Relaxed structures: Pnma BaCu2Se2(100) on P-4m2 Si3Ge(210) [diamond structure (310)]

2 cells of BaCu2Se2(100) on 2 of Si3Ge(210), with [010] along [1-20]; the film is strained by +3.6% and +2.2% in the plane and −2.7% along its normal. The learned potential PET-MAD placed the film on the substrate, for up to three pairs of terminations. DFT then relaxed up to 6 Å on each side of the interface, with the rest of the substrate held and the rest of the film rigid, and the same atoms of each slab alone.

The interface (20 Ba, 40 Cu, 26 Ge, 12 H, 40 Se and 78 Si atoms), relaxed in r2SCAN+rVV10:
216
Lattice="0 8.6493 0 -10.9919 0 0 0 0 60.48" pbc="T T F"
H -8.513 3.709 7.061
H -3.017 3.709 7.061
H -6.966 5.462 7.493
H -1.47 5.462 7.493
H -10.45 6.645 7.948
H -4.954 6.645 7.948
H -9.943 2.549 8.031
H -4.447 2.549 8.031
H -6.067 0.759 8.143
H -0.571 0.759 8.143
Si -7.999 4.6 8.131
Si -2.503 4.6 8.131
H -7.453 8.232 8.833
H -1.957 8.232 8.833
Ge -10.886 1.829 8.985
Ge -5.39 1.829 8.985
Si -9.601 6.06 9.027
Si -4.105 6.06 9.027
Si -6.899 3.449 9.86
Si -1.403 3.449 9.86
Si -8.303 7.753 9.954
Si -2.807 7.753 9.954
Si -9.597 0.883 10.747
Si -4.101 0.883 10.747
Ge -5.496 5.164 10.739
Ge 0 5.164 10.739
Si -8.243 2.6 11.599
Si -2.747 2.6 11.599
Si -6.894 6.901 11.621
Si -1.398 6.901 11.621
Ge -5.507 0.002 12.468
Ge -0.011 0.002 12.468
Si -9.581 4.33 12.473
Si -4.085 4.33 12.473
Si -6.907 1.734 13.334
Si -1.411 1.734 13.334
Si -8.24 6.053 13.347
Si -2.744 6.053 13.347
Ge -5.496 3.46 14.201
Ge 0 3.46 14.201
Si -9.591 7.784 14.201
Si -4.095 7.784 14.201
Si -8.244 0.865 15.066
Si -2.748 0.865 15.066
Si -6.897 5.19 15.066
Si -1.401 5.19 15.066
Si -9.591 2.595 15.931
Si -4.095 2.595 15.931
Ge -5.496 6.919 15.931
Ge 0 6.919 15.931
Si -6.897 0 16.796
Si -1.401 0 16.796
Si -8.244 4.325 16.796
Si -2.748 4.325 16.796
Ge -5.496 1.73 17.661
Ge 0 1.73 17.661
Si -9.591 6.054 17.661
Si -4.095 6.054 17.661
Si -6.897 3.46 18.526
Si -1.401 3.46 18.526
Si -8.244 7.784 18.526
Si -2.748 7.784 18.526
Si -9.591 0.865 19.391
Si -4.095 0.865 19.391
Ge -5.496 5.19 19.391
Ge 0 5.19 19.391
Si -8.244 2.595 20.256
Si -2.748 2.595 20.256
Si -6.897 6.919 20.256
Si -1.401 6.919 20.256
Ge -5.496 0 21.121
Ge 0 0 21.121
Si -9.591 4.325 21.121
Si -4.095 4.325 21.121
Si -6.897 1.73 21.986
Si -1.401 1.73 21.986
Si -8.244 6.054 21.986
Si -2.748 6.054 21.986
Ge -5.496 3.46 22.851
Ge 0 3.46 22.851
Si -9.591 7.784 22.851
Si -4.095 7.784 22.851
Si -8.244 0.865 23.716
Si -2.748 0.865 23.716
Si -6.897 5.19 23.716
Si -1.401 5.19 23.716
Si -9.591 2.595 24.58
Si -4.095 2.595 24.58
Ge -5.496 6.919 24.58
Ge 0 6.919 24.58
Si -6.903 0.001 25.44
Si -1.383 0.006 25.433
Si -2.786 4.366 25.421
Si -8.202 4.289 25.489
Ge -10.984 1.718 26.322
Ge -5.52 1.743 26.315
Si -9.56 6.017 26.3
Si -4.126 6.102 26.33
Si -1.383 3.512 27.091
Si -8.205 7.706 27.152
Si -2.733 7.845 27.162
Si -6.872 3.457 27.313
Si -9.603 0.713 28.016
Si -4.087 0.946 28.033
Ge -10.951 5.163 28.049
Ge -5.522 5.334 28.133
Si -2.876 2.855 28.788
Si -1.643 6.631 28.909
Si -8.23 2.381 28.992
Si -7.034 6.952 29.027
Si -3.516 5.159 29.593
Si -10.186 3.607 29.736
Ge -5.324 8.508 29.718
Ge -0.292 8.582 29.682
Si -1.103 2.171 30.131
Si -6.709 1.47 30.745
Cu -7.986 6.197 30.93
Cu -2.963 3.401 31.128
Cu -4.593 6.716 31.069
Cu -8.723 2.336 31.418
Cu -2.348 5.869 31.397
Se -5.454 3.214 31.598
Se -9.954 0.232 31.822
Se -9.656 4.637 31.792
Cu -1.318 0.782 32.127
Cu -7.605 0.344 32.56
Cu -7.352 4.375 32.611
Se -6.351 6.841 32.666
Se -2.087 7.315 33.188
Se -2.011 2.745 33.257
Ba -4.577 0.695 33.716
Ba -4.296 4.872 34.083
Ba -10.02 2.582 34.44
Ba -10.016 6.877 34.373
Se -7.681 0.454 35.048
Se -7.63 4.687 35.076
Cu -6.542 6.929 35.257
Cu -2.294 7.186 35.658
Cu -6.808 2.572 35.832
Cu -2.189 2.624 35.799
Se -0.829 0.459 36.278
Se -0.829 4.784 36.278
Se -4.513 2.604 36.623
Se -4.513 6.929 36.623
Cu -9.424 0.459 36.988
Cu -9.424 4.784 36.988
Cu -3.161 0.472 37.155
Cu -3.161 4.796 37.155
Se -8.615 2.608 37.896
Se -8.615 6.932 37.896
Ba -6.238 0.459 38.636
Ba -6.238 4.783 38.636
Ba -0.74 2.624 38.889
Ba -0.74 6.948 38.889
Se -3.122 0.447 39.629
Se -3.122 4.772 39.629
Cu -8.656 2.626 40.369
Cu -8.656 6.95 40.369
Cu -3.928 2.621 40.538
Cu -3.928 6.946 40.538
Se -10.008 0.439 40.902
Se -10.008 4.764 40.902
Se -6.324 2.625 41.249
Se -6.324 6.949 41.249
Cu -1.41 0.451 41.616
Cu -1.41 4.776 41.616
Cu -7.684 0.432 41.781
Cu -7.684 4.757 41.781
Se -2.222 2.626 42.516
Se -2.222 6.951 42.516
Ba -4.604 0.45 43.258
Ba -4.604 4.775 43.258
Ba -10.099 2.609 43.518
Ba -10.099 6.934 43.518
Se -7.717 0.459 44.258
Se -7.717 4.784 44.258
Cu -2.188 2.598 44.992
Cu -2.188 6.922 44.992
Cu -6.906 2.608 45.157
Cu -6.906 6.933 45.157
Se -0.829 0.459 45.528
Se -0.829 4.784 45.528
Se -4.513 2.604 45.873
Se -4.513 6.929 45.873
Cu -9.424 0.459 46.238
Cu -9.424 4.784 46.238
Cu -3.161 0.472 46.405
Cu -3.161 4.796 46.405
Se -8.615 2.608 47.146
Se -8.615 6.932 47.146
Ba -6.238 0.459 47.886
Ba -6.238 4.783 47.886
Ba -0.74 2.624 48.139
Ba -0.74 6.948 48.139
Se -3.102 0.463 48.905
Se -3.102 4.788 48.905
Cu -8.688 2.62 49.585
Cu -8.688 6.945 49.585
Cu -3.801 2.623 49.846
Cu -3.801 6.947 49.846
Se -10.031 0.458 50.146
Se -10.031 4.783 50.146
Se -6.32 2.619 50.403
Se -6.32 6.944 50.403
Cu -1.4 0.459 51.011
Cu -1.4 4.784 51.011
Cu -7.741 0.44 51.088
Cu -7.741 4.765 51.088
Se -2.224 2.621 51.935
Se -2.224 6.946 51.935
Ba -4.723 0.458 52.322
Ba -4.723 4.782 52.322
Ba -9.803 2.618 52.734
Ba -9.803 6.943 52.734
Se -7.686 0.458 53.499
Se -7.686 4.782 53.499

The strained slab of Pnma BaCu2Se2(100) alone (20 Ba, 40 Cu and 40 Se atoms), relaxed in r2SCAN+rVV10:
100
Lattice="0 8.6493 0 -10.9919 0 0 0 0 35.84" pbc="T T F"
Cu -8.687 2.614 6.924
Cu -8.688 6.94 6.925
Se -9.828 0.453 7.032
Se -9.827 4.777 7.031
Cu -4.005 2.61 7.26
Cu -4.005 6.937 7.26
Se -6.276 2.61 7.457
Se -6.276 6.935 7.457
Cu -7.575 0.448 7.983
Cu -1.052 0.452 7.964
Cu -7.575 4.774 7.984
Cu -1.051 4.777 7.963
Se -2.059 2.615 8.483
Se -2.059 6.939 8.484
Ba -4.613 0.449 9.494
Ba -4.612 4.773 9.493
Ba -9.971 2.615 9.744
Ba -9.971 6.94 9.745
Se -7.64 0.448 10.506
Se -7.64 4.773 10.506
Cu -2.178 2.622 11.075
Cu -2.177 6.946 11.077
Cu -6.847 2.611 11.339
Cu -6.847 6.936 11.337
Se -0.803 0.46 11.688
Se -0.803 4.784 11.688
Se -4.487 2.605 12.033
Se -4.487 6.929 12.033
Cu -9.397 0.46 12.398
Cu -9.397 4.785 12.398
Cu -3.135 0.472 12.565
Cu -3.135 4.797 12.565
Se -8.589 2.608 13.306
Se -8.589 6.933 13.306
Ba -6.211 0.459 14.046
Ba -6.211 4.784 14.046
Ba -0.713 2.624 14.299
Ba -0.713 6.949 14.299
Se -3.096 0.447 15.038
Se -3.096 4.772 15.038
Cu -8.629 2.626 15.779
Cu -8.629 6.951 15.779
Cu -3.901 2.621 15.947
Cu -3.901 6.946 15.947
Se -9.982 0.44 16.312
Se -9.982 4.764 16.312
Se -6.298 2.625 16.659
Se -6.298 6.95 16.659
Cu -1.383 0.452 17.025
Cu -1.383 4.776 17.025
Cu -7.657 0.433 17.19
Cu -7.657 4.757 17.19
Se -2.196 2.626 17.926
Se -2.196 6.951 17.926
Ba -4.577 0.45 18.667
Ba -4.577 4.775 18.667
Ba -10.072 2.609 18.927
Ba -10.072 6.934 18.927
Se -7.691 0.46 19.668
Se -7.691 4.785 19.668
Cu -2.161 2.598 20.401
Cu -2.161 6.923 20.401
Cu -6.88 2.608 20.566
Cu -6.88 6.933 20.566
Se -0.803 0.46 20.937
Se -0.803 4.784 20.937
Se -4.487 2.605 21.282
Se -4.487 6.929 21.282
Cu -9.397 0.46 21.647
Cu -9.397 4.785 21.647
Cu -3.135 0.472 21.814
Cu -3.135 4.797 21.814
Se -8.589 2.608 22.555
Se -8.589 6.933 22.555
Ba -6.211 0.459 23.295
Ba -6.211 4.784 23.295
Ba -0.713 2.624 23.548
Ba -0.713 6.949 23.548
Se -3.075 0.463 24.314
Se -3.075 4.788 24.314
Cu -8.661 2.62 24.995
Cu -8.661 6.945 24.995
Cu -3.774 2.623 25.256
Cu -3.774 6.948 25.256
Se -10.004 0.459 25.555
Se -10.004 4.783 25.555
Se -6.293 2.62 25.812
Se -6.293 6.944 25.812
Cu -1.374 0.46 26.42
Cu -1.374 4.784 26.42
Cu -7.714 0.44 26.497
Cu -7.714 4.765 26.497
Se -2.197 2.622 27.345
Se -2.197 6.946 27.345
Ba -4.697 0.458 27.731
Ba -4.697 4.783 27.731
Ba -9.777 2.619 28.143
Ba -9.777 6.943 28.143
Se -7.66 0.458 28.908
Se -7.66 4.783 28.908

The interface (20 Ba, 40 Cu, 26 Ge, 12 H, 40 Se and 78 Si atoms), relaxed in r2SCAN+rVV10:
216
Lattice="0 8.6493 0 -10.9919 0 0 0 0 60.48" pbc="T T F"
H -8.513 3.709 6.965
H -3.017 3.709 6.965
H -6.966 5.462 7.398
H -1.47 5.462 7.398
H -9.943 2.549 7.936
H -4.447 2.549 7.936
H -10.45 6.645 7.852
H -4.954 6.645 7.852
H -6.067 0.759 8.047
H -0.571 0.759 8.047
Si -7.999 4.6 8.035
Si -2.503 4.6 8.035
H -7.453 8.232 8.737
H -1.957 8.232 8.737
Ge -10.886 1.829 8.889
Ge -5.39 1.829 8.889
Si -9.601 6.06 8.931
Si -4.105 6.06 8.931
Si -6.899 3.449 9.764
Si -1.403 3.449 9.764
Si -8.303 7.753 9.859
Si -2.807 7.753 9.859
Ge -5.496 5.164 10.643
Ge 0 5.164 10.643
Si -9.597 0.883 10.651
Si -4.101 0.883 10.651
Si -8.243 2.6 11.503
Si -2.747 2.6 11.503
Si -6.894 6.901 11.526
Si -1.398 6.901 11.526
Ge -5.507 0.002 12.372
Ge -0.011 0.002 12.372
Si -9.581 4.33 12.377
Si -4.085 4.33 12.377
Si -6.907 1.734 13.238
Si -1.411 1.734 13.238
Si -8.24 6.053 13.251
Si -2.744 6.053 13.251
Ge -5.496 3.46 14.106
Ge 0 3.46 14.106
Si -9.591 7.784 14.106
Si -4.095 7.784 14.106
Si -8.244 0.865 14.971
Si -2.748 0.865 14.971
Si -6.897 5.19 14.971
Si -1.401 5.19 14.971
Si -9.591 2.595 15.836
Si -4.095 2.595 15.836
Ge -5.496 6.919 15.836
Ge 0 6.919 15.836
Si -6.897 0 16.7
Si -1.401 0 16.7
Si -8.244 4.325 16.7
Si -2.748 4.325 16.7
Ge -5.496 1.73 17.565
Ge 0 1.73 17.565
Si -9.591 6.054 17.565
Si -4.095 6.054 17.565
Si -6.897 3.46 18.43
Si -1.401 3.46 18.43
Si -8.244 7.784 18.43
Si -2.748 7.784 18.43
Si -9.591 0.865 19.295
Si -4.095 0.865 19.295
Ge -5.496 5.19 19.295
Ge 0 5.19 19.295
Si -8.244 2.595 20.16
Si -2.748 2.595 20.16
Si -6.897 6.919 20.16
Si -1.401 6.919 20.16
Ge -5.496 0 21.025
Ge 0 0 21.025
Si -9.591 4.325 21.025
Si -4.095 4.325 21.025
Si -6.897 1.73 21.89
Si -1.401 1.73 21.89
Si -8.244 6.054 21.89
Si -2.748 6.054 21.89
Ge -5.496 3.46 22.755
Ge 0 3.46 22.755
Si -9.591 7.784 22.755
Si -4.095 7.784 22.755
Si -8.244 0.865 23.62
Si -2.748 0.865 23.62
Si -6.897 5.19 23.62
Si -1.401 5.19 23.62
Si -9.591 2.595 24.485
Si -4.095 2.595 24.485
Ge -5.496 6.919 24.485
Ge 0 6.919 24.485
Si -1.366 0.03 25.332
Si -8.272 4.341 25.307
Si -2.806 4.35 25.29
Si -6.91 8.633 25.388
Ge -5.536 1.766 26.226
Si -9.571 6.066 26.246
Ge -10.974 1.759 26.271
Si -4.138 6.016 26.267
Si -1.479 3.544 27.008
Si -2.733 7.752 27.023
Si -6.966 3.542 27.051
Si -8.142 7.692 27.204
Si -4.047 0.823 27.858
Si -9.507 0.8 27.969
Ge -0.033 5.176 27.992
Ge -5.581 5.238 28.052
Si -1.049 7.238 28.538
Si -2.786 2.581 28.734
Si -8.298 2.663 28.786
Si -7.049 6.819 29.192
Si -0.574 2.097 29.417
Ge -5.551 0.074 29.536
Si -4.693 3.679 29.68
Si -10.124 3.888 29.808
Ge -10.69 8.593 29.995
Si -6.48 2.18 30.2
Se -4.045 8.606 31.494
Se -4.208 4.797 31.62
Ba -1.684 6.605 32.18
Ba -7.552 4.447 32.337
Ba -2.065 2.328 32.355
Ba -7.517 0.039 32.478
Se -9.865 2.24 33.28
Se -9.803 6.563 33.388
Cu -4.43 8.64 33.914
Cu -4.451 4.316 34.035
Cu -10.654 0.103 34.13
Cu -10.637 4.385 34.145
Se -5.757 2.214 34.463
Se -5.768 6.54 34.503
Se -2.087 0.085 34.813
Se -2.068 4.452 34.853
Cu -8.172 2.257 35.159
Cu -8.124 6.559 35.255
Cu -3.486 2.235 35.417
Cu -3.442 6.568 35.372
Se -8.895 0.092 36.165
Se -8.9 4.393 36.174
Ba -0.31 2.248 36.826
Ba -0.299 6.577 36.823
Ba -5.81 0.084 37.129
Ba -5.81 4.408 37.129
Se -3.428 2.232 37.868
Se -3.428 6.556 37.868
Cu -8.886 0.086 38.609
Cu -8.886 4.411 38.609
Cu -2.622 0.081 38.777
Cu -2.622 4.406 38.777
Se -7.534 2.224 39.142
Se -7.534 6.549 39.142
Se -0.225 0.085 39.489
Se -0.225 4.41 39.489
Cu -5.14 2.236 39.855
Cu -5.14 6.561 39.855
Cu -9.858 2.217 40.02
Cu -9.858 6.542 40.02
Se -4.327 0.086 40.756
Se -4.327 4.411 40.756
Ba -1.946 2.235 41.497
Ba -1.946 6.559 41.497
Ba -7.443 0.069 41.757
Ba -7.443 4.394 41.757
Se -9.825 2.244 42.498
Se -9.825 6.569 42.498
Cu -4.362 0.058 43.231
Cu -4.362 4.383 43.231
Cu -10.636 0.068 43.396
Cu -10.636 4.393 43.396
Se -5.721 2.244 43.768
Se -5.721 6.569 43.768
Se -2.036 0.064 44.112
Se -2.036 4.389 44.112
Cu -8.118 2.244 44.477
Cu -8.118 6.569 44.477
Cu -3.389 2.256 44.644
Cu -3.389 6.581 44.644
Se -8.926 0.068 45.386
Se -8.926 4.393 45.386
Ba -0.312 2.244 46.126
Ba -0.312 6.568 46.126
Ba -5.81 0.084 46.378
Ba -5.81 4.408 46.378
Se -3.428 2.232 47.118
Se -3.428 6.556 47.118
Cu -8.886 0.086 47.859
Cu -8.886 4.411 47.859
Cu -2.622 0.081 48.027
Cu -2.622 4.406 48.027
Se -7.534 2.224 48.391
Se -7.534 6.549 48.391
Se -0.225 0.085 48.739
Se -0.225 4.41 48.739
Cu -5.14 2.236 49.105
Cu -5.14 6.561 49.105
Cu -9.86 2.244 49.307
Cu -9.86 6.569 49.307
Se -4.351 0.073 49.936
Se -4.351 4.397 49.936
Ba -2.033 2.237 50.657
Ba -2.033 6.562 50.657
Ba -7.4 0.071 50.905
Ba -7.4 4.396 50.905
Se -9.938 2.238 51.936
Se -9.938 6.562 51.936
Cu -4.449 0.07 52.437
Cu -4.449 4.395 52.437
Cu -10.97 0.075 52.476
Cu -10.97 4.399 52.476
Se -5.742 2.235 52.996
Se -5.742 6.559 52.996
Cu -8.008 2.236 53.165
Cu -8.008 6.561 53.165
Se -2.178 0.075 53.402
Se -2.178 4.4 53.402
Cu -3.326 2.238 53.508
Cu -3.326 6.562 53.508

The strained slab of Pnma BaCu2Se2(100) alone (20 Ba, 40 Cu and 40 Se atoms), relaxed in r2SCAN+rVV10:
100
Lattice="0 8.6493 0 -10.9919 0 0 0 0 35.84" pbc="T T F"
Se -4.412 0.086 6.936
Se -4.411 4.416 6.936
Ba -2.293 2.25 7.695
Ba -2.283 6.575 7.69
Ba -7.372 0.096 8.114
Ba -7.372 4.419 8.113
Se -9.9 2.256 8.463
Se -9.899 6.58 8.462
Cu -10.73 0.094 9.344
Cu -4.322 0.055 9.342
Cu -10.73 4.418 9.342
Cu -4.323 4.41 9.343
Se -5.805 2.259 10.009
Se -5.806 6.583 10.012
Se -2.063 0.095 10.293
Se -2.062 4.42 10.292
Cu -8.307 2.258 10.57
Cu -8.315 6.582 10.566
Cu -3.477 2.255 10.824
Cu -3.473 6.575 10.822
Se -8.979 0.095 11.513
Se -8.979 4.419 11.513
Ba -0.363 2.258 12.253
Ba -0.363 6.583 12.255
Ba -5.865 0.1 12.539
Ba -5.865 4.424 12.539
Se -3.483 2.248 13.279
Se -3.483 6.572 13.279
Cu -8.941 0.102 14.02
Cu -8.941 4.427 14.02
Cu -2.677 0.097 14.188
Cu -2.677 4.422 14.188
Se -7.589 2.24 14.552
Se -7.589 6.565 14.552
Se -0.281 0.101 14.9
Se -0.281 4.426 14.9
Cu -5.195 2.252 15.266
Cu -5.195 6.577 15.266
Cu -9.913 2.233 15.431
Cu -9.913 6.558 15.431
Se -4.383 0.102 16.167
Se -4.383 4.427 16.167
Ba -2.001 2.251 16.908
Ba -2.001 6.575 16.908
Ba -7.498 0.085 17.168
Ba -7.498 4.41 17.168
Se -9.88 2.26 17.909
Se -9.88 6.585 17.909
Cu -4.417 0.074 18.642
Cu -4.417 4.399 18.642
Cu -10.691 0.084 18.807
Cu -10.691 4.409 18.807
Se -5.776 2.26 19.178
Se -5.776 6.585 19.178
Se -2.091 0.08 19.523
Se -2.091 4.405 19.523
Cu -8.173 2.26 19.888
Cu -8.173 6.585 19.888
Cu -3.444 2.272 20.055
Cu -3.444 6.597 20.055
Se -8.982 0.084 20.796
Se -8.982 4.409 20.796
Ba -0.367 2.26 21.536
Ba -0.367 6.584 21.536
Ba -5.865 0.1 21.789
Ba -5.865 4.424 21.789
Se -3.483 2.248 22.529
Se -3.483 6.572 22.529
Cu -8.941 0.102 23.269
Cu -8.941 4.427 23.269
Cu -2.677 0.097 23.438
Cu -2.677 4.422 23.438
Se -7.589 2.24 23.802
Se -7.589 6.565 23.802
Se -0.281 0.101 24.149
Se -0.281 4.426 24.149
Cu -5.195 2.252 24.516
Cu -5.195 6.577 24.516
Cu -9.915 2.26 24.718
Cu -9.915 6.585 24.718
Se -4.406 0.089 25.346
Se -4.406 4.413 25.346
Ba -2.088 2.253 26.068
Ba -2.088 6.578 26.068
Ba -7.455 0.087 26.316
Ba -7.455 4.412 26.316
Se -9.993 2.254 27.347
Se -9.993 6.578 27.347
Cu -4.504 0.086 27.847
Cu -4.504 4.411 27.847
Cu -0.033 0.091 27.887
Cu -0.033 4.415 27.887
Se -5.797 2.251 28.407
Se -5.797 6.575 28.407
Cu -8.063 2.252 28.576
Cu -8.063 6.577 28.576
Se -2.233 0.091 28.813
Se -2.233 4.416 28.813
Cu -3.381 2.254 28.919
Cu -3.381 6.578 28.919

The interface (20 Ba, 40 Cu, 26 Ge, 12 H, 40 Se and 78 Si atoms), relaxed in r2SCAN+rVV10:
216
Lattice="0 8.6493 0 -10.9919 0 0 0 0 60.48" pbc="T T F"
H -8.513 3.709 6.748
H -3.017 3.709 6.748
H -6.966 5.462 7.18
H -1.47 5.462 7.18
H -10.45 6.645 7.634
H -4.954 6.645 7.634
H -9.943 2.549 7.718
H -4.447 2.549 7.718
H -6.067 0.759 7.829
H -0.571 0.759 7.829
Si -7.999 4.6 7.817
Si -2.503 4.6 7.817
H -7.453 8.232 8.519
H -1.957 8.232 8.519
Ge -10.886 1.829 8.672
Ge -5.39 1.829 8.672
Si -9.601 6.06 8.713
Si -4.105 6.06 8.713
Si -6.899 3.449 9.546
Si -1.403 3.449 9.546
Si -8.303 7.753 9.641
Si -2.807 7.753 9.641
Si -9.597 0.883 10.433
Si -4.101 0.883 10.433
Ge -5.496 5.164 10.426
Ge 0 5.164 10.426
Si -8.243 2.6 11.286
Si -2.747 2.6 11.286
Si -6.894 6.901 11.308
Si -1.398 6.901 11.308
Ge -5.507 0.002 12.155
Ge -0.011 0.002 12.155
Si -9.581 4.33 12.16
Si -4.085 4.33 12.16
Si -6.907 1.734 13.021
Si -1.411 1.734 13.021
Si -8.24 6.053 13.034
Si -2.744 6.053 13.034
Ge -5.496 3.46 13.888
Ge 0 3.46 13.888
Si -9.591 7.784 13.888
Si -4.095 7.784 13.888
Si -8.244 0.865 14.753
Si -2.748 0.865 14.753
Si -6.897 5.19 14.753
Si -1.401 5.19 14.753
Si -9.591 2.595 15.618
Si -4.095 2.595 15.618
Ge -5.496 6.919 15.618
Ge 0 6.919 15.618
Si -6.897 0 16.483
Si -1.401 0 16.483
Si -8.244 4.325 16.483
Si -2.748 4.325 16.483
Ge -5.496 1.73 17.348
Ge 0 1.73 17.348
Si -9.591 6.054 17.348
Si -4.095 6.054 17.348
Si -6.897 3.46 18.213
Si -1.401 3.46 18.213
Si -8.244 7.784 18.213
Si -2.748 7.784 18.213
Si -9.591 0.865 19.078
Si -4.095 0.865 19.078
Ge -5.496 5.19 19.078
Ge 0 5.19 19.078
Si -8.244 2.595 19.943
Si -2.748 2.595 19.943
Si -6.897 6.919 19.943
Si -1.401 6.919 19.943
Ge -5.496 0 20.808
Ge 0 0 20.808
Si -9.591 4.325 20.808
Si -4.095 4.325 20.808
Si -6.897 1.73 21.672
Si -1.401 1.73 21.672
Si -8.244 6.054 21.672
Si -2.748 6.054 21.672
Ge -5.496 3.46 22.537
Ge 0 3.46 22.537
Si -9.591 7.784 22.537
Si -4.095 7.784 22.537
Si -8.244 0.865 23.402
Si -2.748 0.865 23.402
Si -6.897 5.19 23.402
Si -1.401 5.19 23.402
Si -9.591 2.595 24.267
Si -4.095 2.595 24.267
Ge -5.496 6.919 24.267
Ge 0 6.919 24.267
Si -6.854 0.033 25.135
Si -1.402 0.006 25.117
Si -2.758 4.345 25.126
Si -8.22 4.306 25.16
Ge -10.964 1.681 26.004
Si -9.601 5.988 26.023
Si -4.112 6.115 25.98
Ge -5.475 1.778 26.072
Si -1.363 3.439 26.793
Si -8.277 7.753 26.795
Si -2.777 7.858 26.84
Si -6.91 3.481 26.979
Si -9.69 0.667 27.772
Si -4.033 1.009 27.828
Ge -0.01 5.138 27.792
Ge -5.389 5.223 27.843
Si -6.55 7.232 28.214
Si -1.66 6.702 28.517
Si -8.403 2.49 28.633
Si -2.655 2.844 28.639
Si -3.429 5.11 29.311
Ge -5.448 0.105 29.61
Si -10.177 3.703 29.568
Ge -0.002 8.293 29.616
Si -0.856 1.927 29.967
Si -6.762 2.004 30.18
Cu -10.555 7.293 31.734
Ba -3.228 7.649 31.743
Cu -10.772 3.554 31.796
Ba -3.712 3.362 31.909
Se -1.185 1.52 32.267
Cu -6.979 2.605 32.325
Se -1.078 5.484 32.283
Cu -6.724 7.659 33.167
Se -8.9 3.375 33.413
Se -5.409 5.639 33.386
Se -5.412 1.068 33.476
Se -9.059 7.664 33.559
Cu -7.868 5.512 34.133
Cu -7.908 1.138 34.175
Cu -3.082 5.577 34.214
Cu -3.231 1.222 34.501
Se -2.425 3.398 35.049
Se -2.335 7.735 35.015
Ba -10.929 5.547 35.448
Ba -10.93 1.24 35.491
Ba -5.589 3.398 35.939
Ba -5.51 7.668 36.11
Se -7.924 1.208 36.68
Se -7.93 5.522 36.679
Cu -2.437 3.364 37.424
Cu -2.437 7.688 37.424
Cu -8.701 3.368 37.592
Cu -8.701 7.693 37.592
Se -3.789 1.225 37.956
Se -3.789 5.55 37.956
Se -0.106 3.365 38.304
Se -0.106 7.689 38.304
Cu -6.183 1.214 38.67
Cu -6.183 5.538 38.67
Cu -1.465 1.232 38.835
Cu -1.465 5.557 38.835
Se -6.995 3.363 39.571
Se -6.995 7.688 39.571
Ba -9.377 1.215 40.312
Ba -9.377 5.539 40.312
Ba -3.88 3.381 40.572
Ba -3.88 7.705 40.572
Se -1.498 1.205 41.312
Se -1.498 5.53 41.312
Cu -6.961 3.392 42.046
Cu -6.961 7.716 42.046
Cu -0.687 3.381 42.211
Cu -0.687 7.706 42.211
Se -5.602 1.206 42.582
Se -5.602 5.53 42.582
Se -9.287 3.385 42.927
Se -9.287 7.71 42.927
Cu -3.205 1.205 43.292
Cu -3.205 5.53 43.292
Cu -7.934 1.193 43.459
Cu -7.934 5.518 43.459
Se -2.396 3.382 44.2
Se -2.396 7.706 44.2
Ba -0.019 1.206 44.94
Ba -0.019 5.531 44.94
Ba -5.513 3.366 45.193
Ba -5.513 7.691 45.193
Se -7.895 1.218 45.932
Se -7.895 5.542 45.932
Cu -2.437 3.364 46.673
Cu -2.437 7.688 46.673
Cu -8.701 3.368 46.842
Cu -8.701 7.693 46.842
Se -3.789 1.225 47.206
Se -3.789 5.55 47.206
Se -0.106 3.365 47.553
Se -0.106 7.689 47.553
Cu -6.183 1.214 47.92
Cu -6.183 5.538 47.92
Cu -1.465 1.232 48.084
Cu -1.465 5.557 48.084
Se -6.995 3.363 48.82
Se -6.995 7.688 48.82
Ba -9.36 1.204 49.425
Ba -9.36 5.529 49.425
Ba -3.923 3.379 49.959
Ba -3.923 7.703 49.959
Se -1.438 1.208 50.511
Se -1.438 5.532 50.511
Cu -6.925 3.381 51.312
Cu -6.925 7.706 51.312
Cu -0.859 3.371 51.454
Cu -0.859 7.696 51.454
Se -5.731 1.217 51.869
Se -5.731 5.541 51.869
Se -9.329 3.367 52.304
Se -9.329 7.692 52.304
Cu -8.056 1.211 52.361
Cu -8.056 5.536 52.361
Cu -3.672 1.205 53.066
Cu -3.672 5.53 53.066
Se -2.619 3.369 53.461
Se -2.619 7.694 53.461
Ba -0.374 1.207 53.705
Ba -0.374 5.532 53.705
